Relaxed structures: amorphous Sn60Zn29Mg11 oxide

A learned potential made each cell by melting and quenching, and DFT then relaxed it at 0 K.

A cell of the glass, with its volume free (Mg4O61Sn23Zn11), relaxed in r2SCAN+rVV10:
99
Lattice="10.7089 0 0 0 10.7089 0 0 0 10.7089" pbc="T T T"
Sn 9.437 6.97 0.017
O 2.749 1.398 0.098
O 7.891 0.534 0.283
Sn 1.489 8.623 0.338
Sn 1.275 4.197 0.488
O 0.291 10.395 0.602
Sn 7.003 4.47 0.887
Sn 6.54 9.717 0.969
Zn 3.99 2.625 1.054
O 3.162 4.43 1.105
Sn 4.266 6.169 1.092
O 0.421 2.573 1.253
O 5.884 2.713 1.287
O 8.164 6.13 1.375
O 0.013 7.653 1.404
O 5.427 8.046 1.611
Sn 1.554 0.872 1.652
O 2.473 9.566 1.819
O 8.185 3.403 2.131
O 5.8 5.42 2.283
O 0.65 5.14 2.404
O 7.823 8.846 2.462
O 3.069 1.758 2.633
O 6.035 0.126 2.706
O 3.293 6.894 2.658
Zn 9.972 3.639 2.76
Sn 6.904 2.03 2.901
Sn 6.9 7.012 2.959
Zn 4.154 8.8 3.009
Zn 10.138 6.78 3.071
O 8.415 0.876 3.499
O 1.012 0.347 3.614
Zn 1.601 9.249 3.709
Sn 2.14 5.705 3.765
O 0.459 2.77 4.039
O 3.185 4.03 4.063
O 8.53 6.784 4.111
O 0.937 7.525 4.121
Sn 7.361 9.92 4.113
O 5.928 8.325 4.307
Zn 10.092 0.923 4.39
Sn 2.369 2.221 4.439
O 9.015 4.083 4.645
O 3.318 9.413 4.598
O 6.179 2.739 4.662
O 5.972 5.743 4.848
Zn 4.836 4.21 4.914
O 3.807 1.219 5.433
O 0.914 5.346 5.409
O 3.207 6.584 5.371
O 8.969 9.679 5.435
Zn 7.509 4.732 5.468
O 6.719 0.167 5.753
Sn 10.555 3.669 5.778
Zn 8.716 7.665 5.825
Sn 5.095 7.193 5.932
O 9.85 1.608 6.214
Sn 1.363 7.246 6.159
O 1.653 2.767 6.344
Sn 3.171 10.242 6.437
Sn 5.592 1.668 6.458
O 1.385 9.292 6.558
O 6.938 7.627 6.736
O 4.659 3.46 6.833
O 10.211 7.355 6.925
Sn 8.43 0.385 6.977
O 4.057 8.499 7.07
O 7.215 4.56 7.33
O 4.771 0.196 7.659
O 10.269 3.907 7.741
O 4.778 6.089 7.82
Mg 10.565 9.092 7.785
O 7.137 1.645 7.874
Mg 0.568 1.868 7.892
Zn 3.033 2.925 7.92
O 2.36 0.918 7.986
O 1.936 6.727 8.034
O 8.351 9.479 8.238
O 10.114 0.396 8.498
Sn 5.646 4.363 8.532
Zn 0.871 5.208 8.456
Mg 8.668 4.533 8.605
Sn 7.116 7.932 8.683
Sn 3.659 7.537 8.807
O 8.304 6.403 9.167
O 4.769 2.671 9.311
O 1.797 3.674 9.272
Sn 3.739 0.395 9.423
O 2.734 9.304 9.516
O 5.418 8.227 9.586
O 10.576 8.454 9.67
O 7.432 3.631 9.84
Mg 6.588 1.752 9.932
Sn 9.36 10.227 10.148
O 10.544 5.305 10.254
O 5.521 5.385 10.38
O 5.386 0.184 10.526
O 2.807 6.967 10.609
O 8.015 8.619 10.593

A cell of the glass, with its volume free (Mg4O61Sn23Zn11), relaxed in r2SCAN+rVV10:
99
Lattice="10.8676 0 0 0 10.8676 0 0 0 10.8676" pbc="T T T"
O 8.477 4.769 0.008
O 8.02 1.645 0.397
Zn 6.877 6.586 0.401
O 6.753 8.515 0.368
Sn 4.739 9.199 0.476
O 0.715 4.528 0.842
O 2.827 9.788 0.871
O 9.402 9.828 0.951
O 5.143 2.379 1.078
Sn 4.286 4.305 1.054
O 0.591 0.99 1.362
O 5.904 10.665 1.443
Sn 9.435 0.904 1.603
O 9.741 2.949 1.836
O 3.284 5.916 1.789
O 2.882 2.982 1.892
Sn 9.038 4.914 1.884
Sn 0.894 2.899 2.059
Zn 1.302 5.866 2.171
O 7.263 5.924 2.202
O 10.252 6.471 2.344
O 4.99 8.203 2.257
Zn 9.956 8.435 2.399
Mg 1.881 10.625 2.351
Zn 6.696 9.172 2.623
O 5.272 4.112 2.895
Sn 4.427 2.204 3.096
O 3.455 0.452 3.319
Sn 3.765 7.175 3.369
O 8.333 8.578 3.366
O 8.924 0.63 3.501
O 0.868 4.337 3.536
O 0.438 9.657 3.462
O 1.809 6.937 3.734
O 8.684 4.513 3.853
O 0.809 1.734 3.968
Sn 6.722 5.064 3.996
O 5.729 1.354 4.413
Mg 10.296 5.542 4.417
O 3.241 8.88 4.49
O 6.253 9.551 4.643
O 3.461 3.053 4.675
Mg 7.405 0.344 4.83
Sn 10.47 0.344 4.842
O 4.853 6.284 4.784
Sn 4.483 10.44 4.82
Sn 1.259 8.424 4.985
Sn 1.532 3.284 5.148
O 10.308 7.427 5.113
O 7.324 6.554 5.271
Sn 8.467 8.216 5.31
O 6.148 4.084 5.661
Zn 4.235 4.58 5.722
O 8.891 10.098 5.815
O 10.858 4.545 6.031
O 0.826 10.097 6.094
O 9.611 1.55 6.245
Zn 5.726 2.267 6.273
O 3.994 0.282 6.597
O 2.502 4.523 6.576
O 1.975 7.43 6.62
O 1.459 2.046 6.722
Sn 5.939 6.97 6.728
O 6.841 0.726 6.837
O 4.902 8.614 7.249
Mg 2.127 0.195 7.291
O 7.781 7.922 7.289
Zn 10.315 3.04 7.382
Sn 1.052 5.731 7.352
O 4.514 3.098 7.641
Sn 8.656 0.373 7.688
O 4.36 6.014 7.668
O 10.407 6.979 7.819
Zn 5.413 10.487 7.905
Sn 2.561 2.968 8.226
O 6.743 5.726 8.205
Zn 0.34 8.747 8.158
O 9.017 4.347 8.256
Sn 8.652 6.304 8.411
Sn 3.324 7.78 8.351
O 0.893 4.057 8.641
O 2.109 9.424 8.56
O 9.665 9.765 8.698
O 9.516 1.797 8.866
Sn 5.266 4.517 8.906
O 2.176 1.242 9.022
O 1.891 6.538 9.062
O 7.292 10.698 9.304
O 6.472 2.794 9.431
Sn 8.425 3.145 9.801
O 4.722 10.791 9.8
O 3.441 4.043 9.93
O 4.349 7.805 10.024
O 8.688 7.255 10.14
Zn 2.554 10.727 10.148
Zn 1.646 5.081 10.223
Sn 8.35 9.22 10.204
Sn 6.106 1.106 10.742
O 5.62 5.226 10.752

A cell of the glass, with its volume free (Mg5O62Sn23Zn11), relaxed in r2SCAN+rVV10:
101
Lattice="10.7891 0 0 0 10.7891 0 0 0 10.7891" pbc="T T T"
O 8.243 2.856 0.041
O 0.401 3.747 0.019
O 0.688 0.696 0.083
Zn 2.398 3.4 0.375
O 5.378 6.413 0.351
O 8.787 5.991 0.678
Zn 10.747 5.474 0.886
Zn 2.538 6.912 0.913
Sn 4.575 1.049 0.997
Zn 5.599 8.275 0.986
Sn 0.389 9.645 0.997
Zn 7.904 10.151 0.984
O 3.03 5.027 1.225
O 0.918 7.711 1.533
O 6.464 4.299 1.628
O 9.032 0.932 1.759
O 3.145 2.18 1.818
O 7.316 8.518 1.835
O 6.313 0.884 1.912
Sn 7.603 2.475 1.91
Sn 4.765 5.477 2.129
O 3.984 7.556 2.159
Sn 7.888 5.676 2.399
O 3.67 10.441 2.432
O 0.939 0.234 2.716
O 10.026 9.198 2.711
O 0.518 5.45 2.837
O 8.773 3.954 2.861
O 6.289 6.496 3.208
Sn 2.621 1.072 3.436
Sn 0.103 7.45 3.44
Sn 9.872 0.245 3.614
O 8.907 6.937 3.557
Sn 3.688 8.839 3.683
Sn 7.383 8.382 3.8
Mg 6.304 0.426 3.896
O 7.056 2.296 3.936
O 4.359 4.578 3.865
O 5.599 9.367 4.073
O 10.141 2.2 4.209
Sn 0.744 3.945 4.187
O 1.772 8.376 4.151
O 8.056 10.306 4.173
O 4.63 1.396 4.481
O 2 2.5 4.617
Mg 5.363 3.254 4.863
Sn 8.536 3.276 4.908
Zn 3.476 5.813 5.012
O 2.762 10.449 5.147
O 4.147 7.534 5.165
O 9.989 4.602 5.274
O 1.86 5.034 5.494
O 10.566 7.65 5.481
O 6.968 4.319 5.627
O 10.544 10.675 5.555
O 7.334 7.805 5.761
Sn 1.129 9.252 6.113
Sn 4.11 0.669 6.286
Zn 0.071 5.869 6.451
Sn 5.491 8.11 6.48
O 8.656 2.142 6.586
O 5.617 10.111 6.701
O 4.127 2.659 6.83
Mg 9.011 7.938 6.811
Sn 10.5 1.472 7.031
O 5.413 6.134 7.145
Mg 2.414 4.063 7.242
O 2.438 8.271 7.204
Sn 7.222 5.258 7.364
O 0.618 3.157 7.531
O 1.156 0.256 7.627
O 9.044 6.034 7.556
O 10.628 8.677 7.798
O 1.317 5.703 7.935
O 3.6 0.023 8.07
Zn 7.768 1.937 8.414
O 6.01 1.16 8.545
O 6.685 3.627 8.46
O 5.109 8.22 8.496
O 8.072 8.587 8.496
O 3.889 4.593 8.739
Sn 4.721 2.763 8.831
Sn 1.368 7.592 8.776
O 9.477 1.072 8.85
Zn 9.52 9.927 8.909
Zn 0.34 4.467 9.03
Sn 5.309 10.137 8.984
Sn 4.746 6.341 9.219
O 7.057 6.019 9.331
Sn 2.092 0.341 9.431
O 2.782 2.28 9.528
O 2.976 7.034 9.848
Sn 8.724 7.245 9.833
O 10.659 6.601 9.896
O 1.459 9.233 10.039
Zn 6.999 4.297 10.411
O 3.822 10.586 10.479
O 6.281 9.774 10.662
Mg 10.031 2.005 10.768
O 5.25 2.664 10.758
O 9.428 9.185 10.753

A cell of the glass, with its volume free (Mg4O61Sn23Zn11), relaxed in r2SCAN+rVV10:
99
Lattice="10.6814 0 0 0 10.6814 0 0 0 10.6814" pbc="T T T"
Zn 3.356 2.247 0.039
O 5.37 9.869 0.023
O 6.881 4.256 0.273
O 8.802 6.198 0.346
O 8.013 1.197 0.368
O 1.066 6.2 0.422
O 9.651 3.441 0.53
Mg 9.909 0.344 0.628
O 4.267 3.821 0.702
O 2.852 0.684 0.858
Zn 0.745 2.516 0.911
Zn 2.557 4.907 0.866
O 10.139 9.173 0.996
Sn 6.885 6.11 1.072
O 7.187 8.103 1.164
Sn 10.217 5.148 1.447
Zn 0.991 8.067 1.427
Sn 5.666 9.539 1.929
O 0.291 1.115 2.073
Zn 7.493 1.531 2.218
O 1.125 4.074 2.213
O 10.535 6.839 2.544
Mg 4.823 4.079 2.56
Zn 2.534 0.239 2.656
O 7.337 10.293 2.677
O 3.277 5.497 2.756
O 6.23 5.521 2.839
O 4.912 7.952 2.89
O 1.91 8.759 2.984
O 4.555 0.187 3.053
O 8.911 4.98 3.143
O 6.212 2.757 3.27
O 8.774 2.248 3.467
O 3.63 2.921 3.746
Sn 3.119 7.282 3.754
Sn 10.52 1.475 4.008
O 8.145 7.595 4.05
Sn 2.124 4.206 4.097
O 9.846 10.128 4.105
Sn 7.716 3.778 4.233
Sn 9.843 6.445 4.335
Sn 6.172 6.965 4.349
O 1.636 0.546 4.401
Sn 4.982 1.483 4.549
Sn 7.895 9.624 4.517
O 1.44 6.115 4.582
O 0.51 3.252 4.703
Sn 0.928 9.431 4.921
O 6.933 0.738 5.055
O 4.375 6.404 5.099
O 2.779 8.684 5.301
O 6.728 5.25 5.351
O 6.224 8.71 5.352
O 10.518 7.854 5.662
O 9.435 5.251 5.876
O 4.19 0.332 6.08
O 9.856 1.404 6.066
O 5.203 2.719 6.166
O 7.949 3.203 6.193
Mg 4.776 4.719 6.229
O 2.794 4.483 6.331
Zn 10.224 3.553 6.428
Zn 1.886 6.3 6.469
O 8.414 9.789 6.543
Sn 7.896 1.238 6.748
O 0.539 9.877 7.031
Sn 3.571 9.288 7.067
Sn 7.779 5.222 7.191
O 8.04 7.215 7.358
Sn 9.657 8.451 7.449
Mg 6.758 8.831 7.375
O 0.908 2.677 7.531
O 2.287 7.811 7.63
Sn 4.772 1.488 7.75
O 6.404 0.282 7.857
Sn 0.113 0.946 7.936
O 5.854 5.123 7.862
O 0.851 5.56 8.035
O 5.019 8.403 8.045
Sn 2.11 4.009 8.346
O 3.302 0.109 8.447
O 8.89 1.473 8.519
O 8.826 4.305 8.563
O 3.787 2.905 8.758
O 6.224 2.587 9.13
O 8.132 9.226 9.142
O 10.445 7.864 9.171
O 3.235 5.475 9.3
Sn 1.655 6.95 9.318
Sn 5.176 4.477 9.649
Zn 6.925 0.045 9.791
O 0.513 0.452 9.789
Sn 8.137 2.99 9.9
Zn 4.624 8.123 9.918
Zn 2.285 10.264 10.089
O 1.736 3.408 10.271
O 5.389 6.411 10.491
O 2.612 8.358 10.462
Sn 8.897 8.155 10.615

A cell of the glass, with its volume free (Mg4O61Sn23Zn11), relaxed in r2SCAN+rVV10:
99
Lattice="10.5947 0 0 0 10.5947 0 0 0 10.5947" pbc="T T T"
O 3.524 8.193 0.205
O 5.457 1.136 0.301
Sn 4.665 4.119 0.616
Sn 7.434 1.558 0.671
Zn 1.852 2.071 0.682
O 8.79 7.833 0.719
O 2.967 5.102 0.949
O 8.395 4.95 1.003
Sn 2.348 9.518 1.018
Zn 10.552 7.094 1.127
O 1.082 0.387 1.33
Zn 4.995 7.494 1.261
Zn 10.132 3.953 1.473
O 5.801 5.716 1.48
O 9.042 2.191 1.612
O 3.537 2.606 1.641
O 6.234 3.137 1.669
O 9.271 10.078 1.962
O 1.425 8.12 2.196
Sn 4.906 1.302 2.351
O 0.841 2.774 2.449
Zn 2.216 6.137 2.383
O 6.142 8.663 2.435
O 0.246 5.666 2.464
O 3.826 10.151 2.458
Sn 8.097 8.619 2.567
O 6.822 0.745 2.745
Sn 10.348 1.078 2.672
Sn 7.157 4.779 2.656
O 3.88 7.237 3.12
O 8.079 6.729 3.218
Mg 2.518 2.926 3.415
O 8.687 4.3 3.847
Sn 4.838 8.919 3.918
O 2.709 4.795 4.026
Zn 1.487 8.873 4.042
O 0.947 0.158 4.076
O 5.689 4.593 4.062
Sn 9.761 6.04 4.121
O 4.145 1.897 4.168
O 9.363 1.578 4.533
Sn 4.325 5.906 4.544
O 8.323 9.35 4.537
O 10.566 7.834 4.691
Sn 7.432 0.575 4.814
O 3.182 9.211 5.103
O 1.647 2.594 5.181
O 5.628 7.377 5.192
O 5.611 10.324 5.161
O 6.906 2.387 5.337
Zn 5.205 3.143 5.383
Zn 8.566 3.307 5.471
Mg 3.791 0.539 5.604
O 0.087 5.037 5.578
Sn 0.37 1.166 5.717
O 8.63 6.558 5.98
Sn 1.955 4.382 6.053
O 3.113 6.196 6.159
Sn 9.481 8.652 6.228
Zn 3.557 8.046 6.629
O 8.397 0.432 6.713
O 3.817 3.742 6.66
O 0.418 9.958 6.69
O 6.219 4.89 6.904
Sn 6.833 6.862 6.893
O 3.127 0.829 7.417
O 9.002 3.639 7.379
O 7.758 8.637 7.403
O 0.711 1.914 7.529
Sn 9.859 5.544 7.475
O 0.023 7.43 7.595
O 5.059 7.142 7.779
O 1.054 4.662 7.889
O 6.118 1.829 8.064
Sn 4.494 5.075 8.067
O 2.653 8.791 8.157
Sn 7.142 10.551 8.193
Zn 7.073 3.568 8.252
Sn 1.523 10.575 8.439
O 8.17 6.062 8.546
O 5.264 10.033 8.512
Sn 9.957 2.412 8.913
Sn 4.404 1.287 9.004
O 3.036 6.016 9.017
Sn 1.529 7.37 9.019
Mg 4.686 8.368 9.258
O 10.366 0.499 9.372
O 3.837 3.277 9.456
O 5.905 4.809 9.618
O 8.144 2.695 9.69
Zn 1.83 4.643 9.91
O 2.78 0.52 10.042
O 0.438 6.134 10.11
O 0.891 8.957 10.102
O 7.869 10.526 10.063
O 0.539 3.223 10.324
O 6.216 7.741 10.27
Sn 7.471 6.287 10.428
Mg 9.628 9.707 10.593

A cell of the glass, with its volume free (Mg4O62Sn23Zn12), relaxed in r2SCAN+rVV10:
101
Lattice="10.7212 0 0 0 10.7212 0 0 0 10.7212" pbc="T T T"
Sn 9.091 2.839 0.09
O 7.607 4.321 0.447
O 5.569 2.744 0.61
O 3.245 4.898 0.636
O 4.016 7.901 0.625
O 1.328 9.713 0.558
O 0.016 1.733 0.65
Zn 7.741 6.359 0.671
O 9.868 7.897 1.194
O 2.74 2.342 1.331
O 4.016 0.054 1.368
Sn 5.406 9.224 1.428
O 6.894 10.657 1.351
Sn 8.65 9.411 1.459
Zn 4.366 6.182 1.559
O 0.24 4.967 1.78
Mg 2.035 4.152 1.924
O 8.44 2.472 1.963
O 7.048 8.056 2.07
Sn 2.403 9.365 2.16
Sn 6.662 3.417 2.274
Zn 0.173 1.125 2.564
O 8.469 5.789 2.606
O 5.698 5.16 2.718
Sn 10.456 6.717 2.657
Zn 9.513 4.058 2.832
Sn 3.587 1.445 2.978
O 4.168 8.709 3.012
O 9.439 10.455 2.96
O 1.888 0.297 3.216
O 3.056 5.802 3.158
O 1.381 7.936 3.169
O 5.167 2.679 3.449
O 10.589 2.677 3.722
O 2.679 3.147 3.755
Sn 7.341 6.917 3.937
O 9.288 7.778 4.062
O 7.647 3.532 4.183
Sn 4.246 4.499 4.151
O 4.638 0.253 4.28
O 0.307 5.674 4.406
Zn 9.006 2.138 4.616
O 5.49 6.97 4.641
Mg 1.128 3.86 4.748
Sn 2.126 6.771 4.803
O 7.048 8.967 4.814
Sn 9.024 9.695 4.813
Sn 4.906 9.014 4.911
O 8.242 0.678 5.549
O 0.052 10.494 5.463
O 2.747 4.998 5.659
O 7.938 5.929 5.678
Zn 5.365 1.231 5.78
O 3.487 7.878 5.773
O 5.198 4.5 5.918
Mg 9.844 6.599 5.889
Zn 1.573 1.077 5.955
Sn 7.168 4.086 6.134
O 0.882 7.437 6.223
O 1.069 2.847 6.357
O 9.024 3.15 6.594
Zn 4.804 6.438 6.552
O 9.175 8.596 6.606
O 3.646 1.647 6.724
O 5.266 9.999 6.692
O 6.557 2.256 6.822
O 2.191 10.186 6.785
Sn 0.463 9.189 6.933
Zn 7.139 8.992 7.023
Mg 3.145 3.493 7.099
Sn 8.304 1.435 7.472
O 9.967 5.593 7.586
O 6.235 7.421 7.694
Sn 10.632 3.676 7.829
Sn 3.732 10.696 7.94
O 7.015 4.626 8.124
Zn 7.957 6.336 8.091
O 7.655 10.438 8.176
O 3.959 6.199 8.379
O 10.179 1.564 8.453
O 1.793 3.979 8.458
O 3.6 8.94 8.916
O 0.408 9.385 8.882
O 4.227 3.487 9.148
O 5.093 0.717 9.393
O 2.376 0.934 9.375
Sn 5.062 7.606 9.369
O 7.663 2.094 9.529
Sn 2.684 5.274 9.564
Zn 10.243 6.235 9.601
O 10.08 4.121 9.739
Sn 6.072 4.102 9.789
O 8.529 6.968 9.778
Zn 1.948 8.469 9.834
Sn 0.397 0.364 9.939
O 1.335 6.679 9.891
Sn 6.999 0.171 9.996
O 6.259 8.982 10.263
Sn 3.832 1.894 10.481
O 5.781 6.032 10.509
O 9.046 10.508 10.561
